Relaxed surfaces of CsBSi3P4 (P21/m)

Miller indices refer to the conventional cell with roughly a = 7.0 Å, b = 3.5 Å, c = 15.1 Å, beta = 91.9°. A slab's termination, or an adsorbate's site, needn't be the most stable one. Unless it was free, the lattice is the bulk crystal's, which may come from another functional.

A (001) slab (2 B, 2 Cs, 8 P and 6 Si atoms), relaxed in r2SCAN+rVV10:
18
Lattice="3.4875 0 0 0 7.2849 0 0 0 28.0989" pbc="T T F"
Cs 2.616 1.749 8.3
P 2.616 5.492 8.306
Si 0.872 5.552 9.662
P 0.872 3.536 10.76
P 0.872 0.046 11.042
B 2.616 0.029 12.136
Si 2.616 3.651 12.148
P 2.616 1.653 13.297
Si 2.616 5.69 13.353
Si 0.872 1.595 14.746
P 0.872 5.632 14.802
Si 0.872 3.634 15.951
B 0.872 7.256 15.963
P 2.616 7.239 17.057
P 2.616 3.748 17.338
Si 2.616 1.733 18.437
P 0.872 1.793 19.792
Cs 0.872 5.536 19.798

A (001) slab (4 B, 4 Cs, 16 P and 12 Si atoms), relaxed in r2SCAN+rVV10 with the first 22 atoms held:
36
Lattice="3.4875 0 0 0 7.2849 0 0 0 42.7606" pbc="T T F"
P 2.616 1.657 13.302
Si 2.616 5.697 13.34
Si 0.872 1.588 14.759
P 0.872 5.628 14.797
Si 0.872 3.634 15.96
B 0.872 7.243 15.969
P 2.616 7.193 17.066
P 2.616 3.783 17.367
Si 2.616 1.727 18.398
P 0.872 1.786 19.767
Cs 0.872 5.52 19.909
Cs 2.616 1.822 22.852
P 2.616 5.556 22.994
Si 0.872 5.614 24.362
P 0.872 3.559 25.393
P 0.872 0.149 25.695
B 2.616 0.099 26.792
Si 2.616 3.708 26.8
P 2.616 1.714 27.964
Si 2.616 5.754 28.002
Si 0.872 1.645 29.421
P 0.872 5.685 29.459
Cs 2.616 1.747 8.294
P 2.616 5.488 8.301
Si 0.872 5.551 9.658
P 0.872 3.533 10.754
P 0.872 0.049 11.037
B 2.616 0.036 12.132
Si 2.616 3.652 12.143
B 0.872 0.021 30.629
Si 0.872 3.69 30.617
P 2.616 0.008 31.724
P 2.616 3.809 32.007
Si 2.616 1.79 33.103
P 0.872 1.854 34.46
Cs 0.872 5.595 34.466
